Relaxed surfaces of PdNi3O8 (R-3m)

Miller indices refer to the conventional cell with roughly a = 5.6 Å, c = 14.4 Å. A slab's termination, or an adsorbate's site, needn't be the most stable one. Unless it was free, the lattice is the bulk crystal's, which may come from another functional.

A (10-11) slab (18 Ni, 48 O and 6 Pd atoms), relaxed in r2SCAN:
72
Lattice="5.5454 0 0 0 10.1972 0 0 0 27.9589" pbc="T T F"
O 5.504 5.79 7.045
O 3.488 7.227 7.001
Ni 3.836 5.485 7.385
O 4.314 3.74 7.723
O 4.956 0.931 7.928
O 3.663 1.127 7.915
Pd 0.728 4.338 7.905
O 2.954 7.857 8.024
O 2.403 5.35 8.415
O 1.413 2.635 8.465
Ni 3.297 2.602 8.833
Ni 0.014 1.862 9.409
Ni 2.501 6.881 9.41
O 3.934 6.199 10.546
O 1.318 1.001 10.597
O 4.299 1.117 10.554
O 2.623 8.295 10.635
O 0.09 3.227 10.706
O 2.881 3.316 10.667
O 1.376 6.108 10.664
O 5.457 8.429 10.731
Ni 1.452 2.499 11.696
Ni 4.239 2.563 11.725
Pd 2.758 5.096 11.693
Ni 1.278 7.622 11.725
Ni 4.046 7.659 11.678
Pd 5.519 10.186 11.692
O 0.065 1.745 12.665
O 2.686 6.842 12.663
O 2.85 1.886 12.764
O 1.556 3.989 12.818
O 4.084 4.052 12.815
O 5.42 6.994 12.766
O 1.18 9.106 12.84
O 4.19 9.145 12.799
Ni 2.832 3.303 13.979
Ni 5.432 8.402 13.979
O 1.556 2.618 15.141
O 4.084 2.555 15.143
O 1.18 7.698 15.119
O 2.85 4.72 15.195
O 4.19 7.659 15.16
O 5.42 9.809 15.193
O 0.065 4.862 15.293
O 2.686 9.962 15.296
Ni 4.239 4.043 16.234
Ni 1.278 9.182 16.233
Pd 2.758 1.51 16.266
Ni 1.452 4.107 16.263
Pd 5.519 6.618 16.267
Ni 4.046 9.145 16.281
O 5.457 8.375 17.228
O 1.376 0.499 17.294
O 2.881 3.29 17.291
O 0.09 3.38 17.252
O 2.623 8.508 17.324
O 3.934 0.408 17.413
O 4.299 5.489 17.405
O 1.318 5.605 17.362
Ni 0.014 4.745 18.55
Ni 2.501 9.923 18.549
Ni 3.297 4.004 19.126
O 2.403 1.256 19.543
O 1.413 3.971 19.494
O 2.954 8.947 19.935
O 3.663 5.479 20.043
O 4.956 5.676 20.031
Pd 0.728 2.268 20.054
O 4.314 2.866 20.236
Ni 3.836 1.122 20.574
O 5.504 0.817 20.914
O 3.488 9.577 20.958

A (10-11) slab (9 Ni, 24 O and 3 Pd atoms), relaxed in r2SCAN with the first 12 atoms held:
36
Lattice="5.5454 0 0 -2.7727 5.0986 0 0 0 26.8021" pbc="T T F"
Ni 2.773 3.303 11.7
O 1.507 2.576 12.856
O 4.039 2.576 12.856
O 2.773 4.707 12.921
O 0 4.85 13.02
Pd 2.773 1.508 13.979
Ni -1.386 4.057 13.979
Ni 1.386 4.057 13.979
O 2.773 3.264 14.939
O 0 3.407 15.038
O 1.507 0.44 15.103
O 4.039 0.44 15.103
Ni 0 1.761 7.291
O 1.347 1.009 8.276
O 4.198 1.009 8.276
O 0 3.237 8.333
O 2.773 3.327 8.423
Ni 1.394 2.537 9.4
Ni 4.152 2.537 9.4
Pd 2.773 5.077 9.397
O 0 1.74 10.346
O 2.773 1.894 10.459
O -1.502 4.025 10.511
O 1.502 4.025 10.511
Ni 0 4.824 16.281
O 2.773 1.161 17.417
O -1.267 4.14 17.448
O 1.267 4.14 17.448
O 0 1.356 17.551
Ni 1.39 0.572 18.523
Ni 4.156 0.572 18.523
Pd 0 3.056 18.596
O 1.351 2.115 19.516
O 4.194 2.115 19.516
O 0 4.882 19.506
O 0 0.145 19.619

A (02-21) slab (30 Ni, 80 O and 10 Pd atoms), relaxed in r2SCAN:
120
Lattice="10.1972 0 0 3.0157 10.673 0 0 0 26.1254" pbc="T T F"
O 9.894 6.498 6.786
O 10.202 5.238 6.966
O 9.179 0.925 7.664
O 11.026 9.548 7.698
O 6.272 9.865 7.717
O 4.091 1.814 7.816
O 4.726 4.508 7.771
O 5.632 7.103 7.805
Pd 12.855 9.834 8.118
Ni 4.121 6.066 8.328
Ni 9.218 6.163 8.322
Ni 7.622 0.468 8.362
Ni 2.662 0.737 8.365
Ni 3.401 3.488 8.378
Ni 5.054 8.79 8.405
O 2.682 5.089 8.672
O 1.962 2.386 8.926
O 3.476 7.845 8.869
O 6.919 2.185 8.955
O 7.74 5.164 8.987
O 4.321 10.333 8.965
O 8.362 7.646 9.052
O 9.054 10.465 9.084
Pd 5.141 1.479 9.513
Pd 6.653 6.75 9.509
O 3.392 0.686 10.039
O 4.059 3.127 10.016
O 4.839 5.987 9.98
O 8.265 0.459 10.098
O 9.816 5.871 10.082
O 5.628 8.362 10.072
O 9.162 3.16 10.178
O 10.618 8.515 10.251
Ni 7.673 2.133 10.656
Ni 2.572 2.204 10.69
Ni 8.425 4.807 10.673
Ni 4.059 7.53 10.679
Ni 9.151 7.482 10.734
Ni 9.86 10.149 10.74
O 6.175 1.155 11.184
O 7.686 6.436 11.188
O 7.015 3.761 11.274
O 1.098 1.275 11.364
O 1.76 3.723 11.381
O 2.579 6.621 11.367
O 3.261 9.048 11.381
O 8.479 9.099 11.387
Pd 10.207 2.878 11.859
Pd 11.698 8.222 11.902
O 3.2 1.993 12.438
O 8.456 2.057 12.355
O 9.141 4.487 12.352
O 4.703 7.304 12.409
O 9.955 7.393 12.42
O 10.632 9.828 12.418
O 4.02 4.626 12.57
O 5.543 9.96 12.586
Ni 7.653 3.602 13.019
Ni 1.795 0.933 13.063
Ni 2.543 3.606 13.064
Ni 3.303 6.27 13.063
Ni 4.064 8.933 13.062
Ni 9.151 8.937 13.107
O 1.063 2.58 13.539
O 2.586 7.913 13.555
O 6.172 2.712 13.708
O 6.849 5.146 13.705
O 1.903 5.236 13.717
O 3.406 10.547 13.687
O 7.663 8.053 13.773
O 8.348 10.483 13.77
Pd 5.106 4.318 14.224
Pd 6.597 9.662 14.266
O 8.324 3.441 14.738
O 3.345 3.492 14.744
O 4.846 8.817 14.745
O 2.493 0.591 14.761
O 4.027 5.919 14.758
O 7.613 0.711 14.941
O 9.118 6.104 14.937
O 9.789 8.779 14.852
Ni 6.944 2.39 15.385
Ni 2.547 5.01 15.446
Ni 7.652 5.058 15.392
Ni 4.034 10.336 15.435
Ni 8.378 7.732 15.453
Ni 9.13 10.406 15.469
O 6.186 4.025 15.874
O 7.642 9.38 15.947
O 5.523 1.407 16.028
O 6.988 6.668 16.043
O 10.396 1.18 16.086
O 11.176 4.178 16.053
O 11.964 6.553 16.146
O 12.745 9.413 16.109
Pd 8.647 0.388 16.613
Pd 10.151 5.789 16.616
O 7.75 2.075 17.041
O 8.442 4.894 17.073
O 9.064 7.376 17.138
O 2.285 2.207 17.161
O 4.645 10.153 17.199
O 9.885 10.355 17.17
O 3.13 4.694 17.257
O 3.924 7.45 17.454
Ni 1.552 3.75 17.72
Ni 3.206 9.052 17.747
Ni 0.929 1.13 17.76
Ni 6.166 1.398 17.763
Ni 7.586 6.377 17.804
Ni 2.485 6.474 17.798
Pd 3.948 2.705 18.007
O 9.697 0.053 18.309
O 11.171 5.436 18.32
O 10.532 2.675 18.408
O 5.777 2.991 18.427
O 12.077 8.031 18.355
O 4.609 0.942 18.462
O 6.601 7.301 19.16
O 6.91 6.042 19.34

A (01-12) slab (9 Ni, 24 O and 3 Pd atoms), relaxed in r2SCAN with the first 12 atoms held:
36
Lattice="5.5454 0 0 0 5.8038 0 0 0 24.5818" pbc="T T F"
O 2.773 0.162 11.146
O 0 0.172 11.319
O 2.773 3.488 11.26
Ni 1.386 4.732 11.289
Ni 4.159 4.732 11.289
O 0 3.498 11.433
O 1.266 4.766 13.148
O 4.279 4.766 13.148
Pd 0 0.505 13.292
Ni 0 3.407 13.292
O 1.266 2.048 13.436
O 4.279 2.048 13.436
O 0 2.738 7.219
O 0 0.422 7.255
O 2.773 2.818 7.298
O 2.773 0.345 7.418
Ni 1.337 1.579 7.364
Ni 4.209 1.579 7.364
O 1.509 1.608 9.155
O 4.036 1.608 9.155
Ni 2.773 0.245 9.28
Pd 2.773 3.159 9.28
O 1.508 4.695 9.428
O 4.037 4.695 9.428
O 0 3.31 15.156
O 0 0.835 15.264
Ni 1.378 2.075 15.304
Ni 4.168 2.075 15.304
O 2.773 0.849 15.412
O 2.773 3.326 15.355
Ni 2.773 0.675 17.203
O 1.505 2.075 17.163
O 4.04 2.075 17.163
Pd 2.773 3.672 17.266
O 1.585 5.18 17.386
O 3.961 5.18 17.386

A (11-23) slab (30 Ni, 80 O and 10 Pd atoms), relaxed in r2SCAN:
120
Lattice="5.8038 0 0 -0.5052 18.4647 0 0 0 26.3099" pbc="T T F"
O 4.646 9.011 6.754
O 3.53 8.371 7.017
O 2.424 17.98 7.496
O 1.052 13.135 7.554
O 0.158 17.616 7.671
O 4.286 4.055 7.755
O 4.148 12.851 7.839
Ni 1.554 16.557 7.804
O 1.59 3.854 7.945
Ni 1.67 0.461 8.348
Ni 4.278 9.531 8.346
Pd 2.562 14.034 8.293
Ni -0.277 14.061 8.293
Pd -0.006 5.041 8.416
Ni 2.989 5.015 8.476
O 1.052 15.217 8.797
O 4.295 6.162 8.856
O 4.15 15.163 8.904
O 2.867 1.744 8.996
O 5.503 10.792 8.969
O 0.368 1.625 9.07
O 1.586 6.124 9.085
O 2.993 10.697 9.092
Ni 4.217 12.016 9.521
Ni 1.589 2.924 9.564
O 5.43 13.332 9.991
O 0.322 4.194 10.133
O 2.814 4.228 10.087
O 4.248 8.865 10.114
O 2.979 13.302 10.091
O 1.15 18.201 10.053
O 4.207 18.063 10.29
O 1.539 8.741 10.366
Ni 0.272 0.794 10.734
Pd 3.183 0.813 10.741
Ni 4.218 14.572 10.682
Ni 1.578 5.404 10.809
Pd -0.006 9.948 10.762
Ni 2.898 9.946 10.777
O 1.622 1.993 11.185
O 4.26 11.156 11.169
O -0.345 15.831 11.291
O 4.725 1.865 11.436
O 1.537 11.04 11.419
O 3.001 15.79 11.402
O 0.335 6.563 11.548
O 2.824 6.608 11.453
Ni 4.233 17.111 11.892
Ni 1.573 7.865 12.01
O 4.264 13.906 12.418
O -0.343 18.418 12.402
O 1.604 4.681 12.543
O 2.81 9.171 12.463
O 2.998 18.368 12.498
O 0.326 9.13 12.559
O 1.55 13.782 12.667
O 4.692 4.559 12.803
Pd 0.005 14.988 13.08
Ni 2.906 14.988 13.087
Ni 4.732 1.14 13.155
Ni 0.248 5.758 13.223
Pd 3.149 5.757 13.229
Ni 1.577 10.373 13.155
O 4.266 16.186 13.507
O 1.605 6.963 13.643
O 0.157 2.377 13.812
O 0.344 11.574 13.847
O 2.829 11.615 13.751
O 1.551 16.065 13.767
O 3.497 2.328 13.908
O 4.694 6.84 13.892
Ni 1.582 12.88 14.3
Ni 4.726 3.634 14.418
O 2.82 14.182 14.761
O 4.739 0.415 14.874
O 0.154 4.956 14.908
O 1.617 9.705 14.891
O 0.331 14.137 14.856
O 3.499 4.914 15.019
O 2.037 0.288 15.125
O 4.699 9.59 15.14
Ni 0.256 10.799 15.533
Pd 3.161 10.798 15.547
Ni 1.576 15.342 15.501
Pd 0.477 1.468 15.569
Ni 3.388 1.487 15.576
Ni 4.741 6.174 15.628
O 1.615 12.005 15.944
O 4.751 2.682 16.02
O 0.176 7.443 16.219
O 4.71 11.881 16.196
O 0.341 16.517 16.223
O 2.832 16.552 16.177
O 2.005 2.544 16.256
O 3.528 7.413 16.319
Ni 1.566 17.822 16.746
Ni 4.741 8.73 16.789
O 3.292 0.655 17.24
O 0.161 10.049 17.218
O 1.569 14.622 17.225
O 0.793 0.537 17.314
O 3.455 9.953 17.34
O 4.809 5.582 17.406
O 2.103 5.528 17.513
O 4.664 14.583 17.454
Ni 0.165 15.73 17.834
Pd 3.16 15.704 17.894
Ni 1.99 1.82 17.962
Pd 0.592 6.712 18.017
Ni 3.431 6.685 18.017
Ni 4.68 11.214 17.964
O 1.564 16.891 18.365
Ni 1.6 4.189 18.506
O 4.81 7.895 18.471
O 2.996 3.129 18.639
O 4.673 16.691 18.555
O 0.73 2.766 18.814
O 2.102 7.61 18.756
O 5.428 12.374 19.293
O 4.312 11.734 19.556
